Relaxed point defects in CdBe4Te5 (I-4m2)

Each is one defect in a periodic cell, named by the atoms that it adds and removes. Nearby atoms may have rearranged, and its site needn't be the most stable one. Unless it was free, the lattice is the bulk crystal's, which may come from another functional.

In in place of one Cd atom (Be36Cd8InTe45, charge +1), loosely relaxed in r2SCAN+rVV10:
90
Lattice="12.2219 0 0 0 12.2219 0 6.1109 6.1109 14.8058" pbc="T T T"
Cd 4.085 4.086 0.001
Cd 8.136 4.085 0
Cd 4.086 8.143 0
Cd 8.138 8.138 -0.001
Cd 4.137 12.225 0.041
Cd 8.088 12.219 0.038
Te 12.222 2.047 1.842
Te 12.221 10.177 1.838
Te 4.083 2.047 1.892
Te 8.141 2.042 1.893
Te 4.076 6.116 1.893
Te 8.148 6.118 1.892
Te 12.223 6.108 1.896
Te 4.084 10.179 1.893
Te 8.141 10.17 1.888
Be 2.058 2.025 3.242
Be 10.166 2.024 3.243
Be 2.045 6.112 3.246
Be 6.113 6.11 3.248
Be 10.179 6.111 3.244
Be 2.056 10.197 3.241
Be 10.166 10.197 3.24
Be 6.112 2.043 3.261
Be 6.114 10.183 3.259
Te 2.029 4.067 4.628
Te 6.112 4.078 4.643
Te 10.195 4.067 4.626
Te 6.113 8.146 4.636
Te 2.034 8.156 4.629
Te 10.187 8.155 4.626
Te 2.033 12.221 4.631
Te 6.114 12.224 4.636
Te 10.191 12.221 4.631
Be 4.073 4.071 6.018
Be 8.151 4.071 6.017
Be 12.222 4.074 6.024
Be 4.078 8.153 6.018
Be 8.147 8.151 6.02
Be 12.221 8.153 6.018
Be 4.078 12.224 6.021
Be 8.147 12.224 6.022
Be 12.223 12.22 6.028
Te 4.069 6.112 7.397
Te 8.153 6.109 7.398
Te 12.223 6.116 7.401
Te 4.071 10.186 7.401
Te 8.15 10.186 7.401
Te 12.223 10.181 7.409
Te 4.073 14.26 7.403
Te 8.149 14.261 7.404
Te 12.222 14.261 7.405
Be 6.111 6.114 8.774
Be 10.184 6.113 8.783
Be 14.26 6.111 8.783
Be 6.111 10.19 8.78
Be 10.181 10.186 8.787
Be 14.262 10.185 8.789
Be 6.111 14.258 8.783
Be 10.182 14.263 8.786
Be 14.261 14.264 8.786
Te 6.109 8.146 10.17
Te 10.175 8.144 10.178
Te 14.264 8.141 10.179
Te 6.107 12.224 10.166
Te 10.186 12.225 10.164
Te 14.253 12.226 10.163
Te 6.111 16.304 10.171
Te 10.173 16.305 10.178
Te 14.267 16.305 10.181
Be 8.149 12.224 11.543
Be 16.289 12.225 11.543
Be 8.132 8.167 11.562
Be 12.219 8.154 11.56
Be 16.307 8.168 11.561
Be 12.22 12.224 11.555
Be 8.133 16.281 11.564
Be 12.22 16.291 11.557
Be 16.31 16.28 11.562
Te 12.224 6.11 12.908
Te 8.159 10.194 12.911
Te 12.219 10.187 12.91
Te 16.283 10.194 12.909
Te 8.157 14.254 12.912
Te 12.225 14.261 12.91
Te 16.281 14.255 12.911
Te 8.164 6.113 12.967
Te 16.28 6.113 12.963
Cd 6.108 10.246 14.763
Cd 6.11 14.198 14.765
In 6.111 18.33 14.803

In in place of one Cd atom (Be36Cd8InTe45, charge -1), loosely relaxed in r2SCAN+rVV10:
90
Lattice="12.2219 0 0 0 12.2219 0 6.1109 6.1109 14.8058" pbc="T T T"
Cd 12.224 4.018 0.009
Cd 4.075 4.057 0.022
Cd 0.003 8.205 0.01
Cd 4.075 8.164 0.022
In 11.165 12.212 0.491
Te 4.125 2.01 1.895
Te 8.191 2.033 1.88
Te 4.08 6.111 1.902
Te 8.156 6.114 1.879
Te 12.225 6.109 1.874
Te 4.129 10.209 1.893
Te 8.191 10.195 1.883
Te 12.382 2.084 1.994
Te 12.386 10.129 2.003
Be 6.158 2.037 3.233
Be 10.266 2.079 3.23
Be 6.125 6.11 3.247
Be 10.196 6.109 3.235
Be 10.266 10.138 3.234
Be 6.158 10.18 3.234
Be 2.153 2.066 3.322
Be 2.043 6.108 3.258
Be 2.16 10.15 3.324
Te 6.129 4.073 4.638
Te 10.187 4.087 4.645
Te 6.128 8.145 4.641
Te 10.19 8.129 4.646
Te 6.148 12.22 4.63
Te 10.213 12.22 4.582
Te 2.086 4.098 4.691
Te 2.089 8.117 4.69
Te 2.09 12.219 4.673
Be 8.159 4.082 6.026
Be 12.227 4.079 6.022
Be 8.16 8.138 6.024
Be 12.23 8.145 6.022
Be 4.117 12.222 6.033
Be 8.192 12.221 5.989
Be 12.218 12.223 5.987
Be 4.112 4.093 6.06
Be 4.112 8.128 6.061
Te 8.155 6.111 7.413
Te 12.202 6.112 7.405
Te 4.089 10.19 7.411
Te 8.168 10.193 7.384
Te 12.192 10.201 7.38
Te 8.17 14.248 7.385
Te 12.193 14.247 7.381
Te 4.091 14.254 7.412
Te 4.093 6.111 7.454
Be 14.225 10.219 8.741
Be 14.226 14.231 8.744
Be 6.129 6.111 8.809
Be 10.176 6.113 8.815
Be 14.235 6.114 8.782
Be 6.14 10.202 8.773
Be 10.172 10.171 8.807
Be 6.142 14.247 8.773
Be 10.174 14.273 8.808
Te 6.133 8.18 10.134
Te 14.182 8.203 10.093
Te 14.182 16.249 10.098
Te 6.134 16.268 10.139
Te 10.137 8.133 10.216
Te 6.125 12.226 10.175
Te 10.181 12.222 10.179
Te 14.258 12.224 10.169
Te 10.139 16.313 10.213
Be 16.249 8.188 11.383
Be 16.248 16.27 11.389
Be 12.193 8.134 11.568
Be 8.152 12.223 11.584
Be 12.221 12.223 11.567
Be 16.306 12.227 11.58
Be 12.192 16.311 11.568
Be 8.091 16.375 11.65
Be 8.088 8.069 11.652
Te 16.171 6.121 12.5
Te 8.155 10.178 12.929
Te 12.216 10.184 12.918
Te 16.308 10.155 12.891
Te 8.155 14.268 12.929
Te 12.216 14.261 12.92
Te 16.308 14.3 12.894
Te 12.125 6.112 12.957
Te 7.766 6.11 13.094
Cd 9.957 6.109 14.744
Cd 14.336 6.115 14.708
Cd 14.275 10.179 14.791
Cd 14.277 14.275 14.793

In in place of one Cd atom (Be36Cd8InTe45, charge -3), loosely relaxed in r2SCAN+rVV10:
90
Lattice="12.2219 0 0 0 12.2219 0 6.1109 6.1109 14.8058" pbc="T T T"
Cd 4.056 4.059 0.006
Cd 4.051 8.202 0.032
Cd 8.157 8.269 0.021
Cd 12.214 8.371 0.045
Cd 12.185 3.913 0.094
Cd 9.786 12.267 0.675
Te 12.206 6.134 1.828
Te 12.283 1.837 1.877
Te 4.06 2.024 1.899
Te 8.098 2.013 1.876
Te 4.058 6.122 1.898
Te 8.131 6.126 1.851
Te 4.034 10.227 1.928
Te 8.086 10.239 1.942
Te 12.299 10.153 2.292
Be 6.096 2.05 3.238
Be 10.204 2.077 3.172
Be 2.001 6.116 3.243
Be 6.109 6.114 3.24
Be 10.178 6.113 3.214
Be 2.017 2.074 3.252
Be 10.139 10.137 3.325
Be 6.077 10.165 3.262
Be 2.091 10.146 3.443
Te 10.186 4.087 4.622
Te 6.089 12.235 4.649
Te 10.129 12.263 4.619
Te 2.032 4.094 4.656
Te 6.089 4.084 4.653
Te 2.082 8.085 4.737
Te 6.084 8.13 4.671
Te 10.137 8.096 4.679
Te 2.068 12.268 4.701
Be 8.147 4.089 6.009
Be 12.201 4.094 6.015
Be 8.121 8.126 6.046
Be 12.196 8.129 6.016
Be 12.173 12.248 5.957
Be 8.134 12.26 6.009
Be 4.059 4.102 6.055
Be 4.09 8.104 6.1
Be 4.081 12.262 6.054
Te 12.167 10.217 7.325
Te 8.124 6.102 7.431
Te 12.185 6.113 7.418
Te 4.057 10.208 7.406
Te 8.135 10.213 7.379
Te 4.067 14.283 7.438
Te 8.126 14.282 7.411
Te 12.162 14.257 7.371
Te 4.073 6.099 7.488
Be 14.174 10.234 8.706
Be 14.186 14.243 8.744
Be 6.111 6.108 8.843
Be 10.159 6.124 8.816
Be 14.216 6.11 8.812
Be 6.113 10.229 8.764
Be 10.174 10.198 8.764
Be 6.109 14.292 8.818
Be 10.158 14.291 8.805
Te 6.148 8.212 10.116
Te 14.159 8.238 10.063
Te 14.202 12.222 10.139
Te 14.153 16.235 10.108
Te 10.176 8.179 10.171
Te 6.089 12.242 10.179
Te 10.165 12.231 10.161
Te 6.12 16.298 10.207
Te 10.163 16.321 10.202
Be 16.265 8.249 11.334
Be 16.219 16.309 11.45
Be 12.197 8.076 11.61
Be 8.149 8.202 11.563
Be 8.141 12.24 11.579
Be 12.191 12.244 11.581
Be 16.23 12.196 11.561
Be 8.144 16.372 11.634
Be 12.188 16.388 11.629
Te 15.946 6.231 12.404
Te 8.102 10.221 12.937
Te 12.197 10.188 12.907
Te 16.309 10.163 12.895
Te 16.245 14.219 12.871
Te 8.149 14.257 12.919
Te 12.203 14.286 12.938
Te 8.037 6.227 12.952
Te 12.387 6.12 13.058
In 17.923 17.207 14.113
Cd 10.204 6.119 14.726
Cd 14.264 10.129 14.786

In in place of one Cd atom (Be36Cd8InTe45, charge -2, atomic moments summing to 0.5 μB), loosely relaxed in r2SCAN+rVV10:
90
Lattice="12.2219 0 0 0 12.2219 0 6.1109 6.1109 14.8058" pbc="T T T"
Cd 4.053 4.062 0
Cd 4.059 8.191 0.03
Cd 8.13 8.235 0.022
Cd 12.183 3.878 0.064
Cd 12.201 8.213 0.091
Cd 9.686 12.244 0.604
Te 12.199 1.78 1.82
Te 4.041 2.028 1.885
Te 8.122 2.023 1.871
Te 12.203 6.043 1.87
Te 4.054 6.115 1.89
Te 8.131 6.115 1.864
Te 4.048 10.223 1.919
Te 8.144 10.229 1.934
Te 12.278 10.125 2.218
Be 1.972 2.026 3.209
Be 6.087 2.038 3.223
Be 10.193 2.078 3.205
Be 6.101 6.117 3.236
Be 10.169 6.101 3.24
Be 2.013 6.096 3.25
Be 10.163 10.123 3.35
Be 6.095 10.197 3.25
Be 2.082 10.149 3.406
Te 2.016 4.06 4.635
Te 6.094 4.079 4.633
Te 10.174 4.078 4.64
Te 6.091 12.242 4.644
Te 10.14 12.253 4.642
Te 2.066 8.089 4.711
Te 6.094 8.146 4.651
Te 10.153 8.094 4.695
Te 2.048 12.256 4.682
Be 4.056 4.084 6.024
Be 8.134 4.087 6.02
Be 12.202 4.09 6.019
Be 8.121 8.134 6.047
Be 12.208 8.133 6.034
Be 4.071 12.258 6.04
Be 8.13 12.257 6.022
Be 12.183 12.254 5.985
Be 4.085 8.123 6.069
Te 12.173 10.221 7.346
Te 4.07 6.1 7.445
Te 8.118 6.108 7.431
Te 12.2 6.11 7.421
Te 4.058 10.209 7.398
Te 8.134 10.212 7.39
Te 4.062 14.284 7.426
Te 8.123 14.284 7.421
Te 12.18 14.27 7.393
Be 14.191 10.24 8.717
Be 6.096 6.119 8.826
Be 10.162 6.127 8.808
Be 14.232 6.125 8.8
Be 6.104 10.235 8.767
Be 10.174 10.207 8.775
Be 6.096 14.302 8.818
Be 10.163 14.295 8.807
Be 14.209 14.263 8.766
Te 6.117 8.213 10.123
Te 14.174 8.238 10.075
Te 14.186 16.272 10.132
Te 10.179 8.182 10.164
Te 10.162 12.243 10.173
Te 14.211 12.234 10.153
Te 6.089 12.257 10.181
Te 6.1 16.322 10.216
Te 10.17 16.325 10.198
Be 16.253 8.296 11.384
Be 8.145 8.229 11.534
Be 16.222 16.338 11.522
Be 12.196 8.081 11.607
Be 12.191 12.244 11.583
Be 16.244 12.233 11.557
Be 8.132 12.256 11.586
Be 8.155 16.389 11.616
Be 12.192 16.398 11.626
Te 15.959 6.287 12.55
Te 8.108 6.256 12.915
Te 8.103 10.229 12.936
Te 12.192 10.188 12.908
Te 16.289 10.212 12.902
Te 16.253 14.248 12.905
Te 8.135 14.283 12.936
Te 12.196 14.292 12.93
Te 12.382 6.125 13.051
In 5.835 17.141 14.048
Cd 10.224 6.117 14.737
Cd 14.242 10.146 14.786

In in place of one Cd atom (Be72Cd17InTe90, atomic moments summing to 0.6 μB), relaxed in r2SCAN+rVV10:
180
Lattice="-12.2219 -12.2219 0 -2.037 -10.1849 14.8058 -16.2958 8.1479 0" pbc="T T T"
Cd -12.226 -8.175 0.002
Cd -8.154 -8.149 0.001
Cd -24.488 -4.073 -0.001
Cd -20.385 -4.074 -0.001
Cd -16.301 -4.076 0.001
Cd -12.226 -4.078 0.002
Cd -20.376 0.002 0.002
Cd -16.302 0.003 0.004
Cd -12.229 0.001 -0.001
In -0.084 -0.031 0.002
Cd -16.302 4.097 0.013
Cd -12.229 4.077 0.004
Cd -8.15 4.074 0
Te -16.28 -10.19 1.883
Te -24.445 -6.107 1.892
Te -20.366 -6.111 1.887
Te -16.293 -6.115 1.884
Te -12.219 -6.126 1.881
Te -8.148 -6.11 1.884
Te -24.445 -2.038 1.888
Te -20.367 -2.036 1.888
Te -16.294 -2.037 1.889
Te -12.22 -2.036 1.886
Te -8.144 -2.037 1.885
Te -4.056 -2.029 1.882
Te -20.369 2.042 1.885
Te -16.3 2.046 1.888
Te -12.223 2.037 1.887
Te -8.144 2.036 1.886
Te -12.203 -10.148 1.967
Te -16.276 6.049 2.002
Be -18.324 -10.186 3.239
Be -22.402 -6.108 3.242
Be -18.329 -6.11 3.243
Be -14.256 -6.113 3.242
Be -10.183 -6.111 3.243
Be -6.11 -6.107 3.242
Be -22.404 -2.037 3.244
Be -18.331 -2.036 3.246
Be -14.256 -2.036 3.245
Be -10.182 -2.033 3.241
Be -6.101 -2.033 3.238
Be -18.335 2.039 3.247
Be -14.259 2.034 3.244
Be -10.183 2.038 3.242
Be -14.262 -10.177 3.271
Be -10.157 -10.176 3.281
Be -26.445 -6.128 3.296
Be -2.046 -2.047 3.284
Te -18.329 -12.221 4.633
Te -14.262 -12.219 4.649
Te -22.407 -8.146 4.63
Te -18.329 -8.149 4.631
Te -14.265 -8.141 4.645
Te -10.176 -8.138 4.649
Te -6.113 -8.144 4.634
Te -22.409 -4.074 4.637
Te -18.334 -4.073 4.636
Te -14.259 -4.075 4.632
Te -10.19 -4.07 4.627
Te -6.112 -4.069 4.631
Te -18.334 0.003 4.637
Te -14.259 0 4.636
Te -10.185 0.002 4.635
Te -10.176 -12.222 4.652
Te -26.465 -8.167 4.653
Te -2.046 -4.083 4.653
Be -20.368 -12.22 6.02
Be -16.298 -12.224 6.029
Be -12.22 -12.223 6.027
Be -28.514 -8.151 6.024
Be -24.435 -8.163 6.026
Be -20.368 -8.153 6.013
Be -16.299 -8.148 6.026
Be -12.22 -8.147 6.024
Be -8.142 -8.136 6.03
Be -24.44 -4.077 6.03
Be -20.371 -4.079 6.02
Be -16.295 -4.077 6.019
Be -12.222 -4.074 6.019
Be -8.153 -4.064 6.012
Be -4.082 -4.079 6.028
Be -20.372 0 6.02
Be -16.295 0 6.022
Be -12.22 -0.001 6.024
Te -16.3 -14.262 7.407
Te -12.222 -14.262 7.404
Te -24.433 -10.189 7.41
Te -20.368 -10.184 7.404
Te -16.301 -10.186 7.406
Te -12.224 -10.185 7.405
Te -8.147 -10.183 7.401
Te -24.448 -6.124 7.397
Te -20.374 -6.121 7.396
Te -16.298 -6.114 7.401
Te -12.221 -6.111 7.402
Te -8.15 -6.093 7.397
Te -4.083 -6.112 7.403
Te -20.372 -2.039 7.398
Te -16.296 -2.039 7.4
Te -12.221 -2.04 7.404
Te -8.148 -2.034 7.403
Te -16.293 2.038 7.404
Be -18.334 -14.259 8.792
Be -14.26 -14.261 8.788
Be -10.185 -14.263 8.787
Be -26.473 -10.183 8.784
Be -22.4 -10.191 8.796
Be -18.334 -10.184 8.793
Be -14.262 -10.185 8.789
Be -10.186 -10.184 8.785
Be -6.114 -10.185 8.781
Be -22.416 -6.127 8.773
Be -18.336 -6.115 8.779
Be -14.258 -6.113 8.783
Be -10.185 -6.106 8.786
Be -6.123 -6.096 8.774
Be -2.038 -6.108 8.777
Be -18.334 -2.037 8.779
Be -14.259 -2.039 8.786
Be -10.183 -2.038 8.79
Te -6.133 -8.13 10.141
Te -22.427 -4.092 10.142
Te -18.331 -16.296 10.174
Te -14.258 -16.298 10.169
Te -26.476 -12.217 10.162
Te -22.406 -12.227 10.178
Te -18.336 -12.222 10.173
Te -14.262 -12.224 10.17
Te -10.189 -12.223 10.167
Te -26.48 -8.15 10.172
Te -22.405 -8.15 10.174
Te -18.335 -8.144 10.172
Te -14.263 -8.145 10.171
Te -10.189 -8.146 10.167
Te -18.338 -4.078 10.153
Te -14.257 -4.079 10.167
Te -10.186 -4.073 10.177
Te -18.335 0.007 10.152
Be -28.516 -12.206 11.535
Be -4.096 -8.117 11.504
Be -20.392 -4.093 11.509
Be -16.298 -4.083 11.539
Be -20.369 -16.297 11.566
Be -16.293 -16.297 11.566
Be -12.223 -16.299 11.564
Be -24.447 -12.224 11.568
Be -20.37 -12.223 11.569
Be -16.298 -12.221 11.564
Be -12.225 -12.223 11.562
Be -8.153 -12.224 11.557
Be -24.443 -8.149 11.565
Be -20.368 -8.141 11.57
Be -16.299 -8.141 11.566
Be -12.225 -8.145 11.562
Be -8.153 -8.148 11.558
Be -12.225 -4.072 11.569
Te -4.168 -10.174 12.776
Te -16.297 -18.342 12.913
Te -12.228 -18.34 12.917
Te -24.471 -14.259 12.929
Te -20.378 -14.261 12.922
Te -16.3 -14.259 12.917
Te -12.225 -14.261 12.916
Te -8.149 -14.257 12.917
Te -24.45 -10.185 12.921
Te -20.376 -10.181 12.919
Te -16.305 -10.181 12.916
Te -12.231 -10.183 12.913
Te -8.154 -10.187 12.914
Te -20.368 -6.093 12.917
Te -16.305 -6.1 12.921
Te -12.228 -6.111 12.922
Te -8.151 -6.115 12.917
Te -16.292 -2.03 12.857
Cd -18.334 -18.336 14.803
Cd -10.187 -14.258 14.803
Cd -6.111 -14.255 14.803
Cd -10.195 -10.185 14.803
Cd -6.098 -10.184 14.79
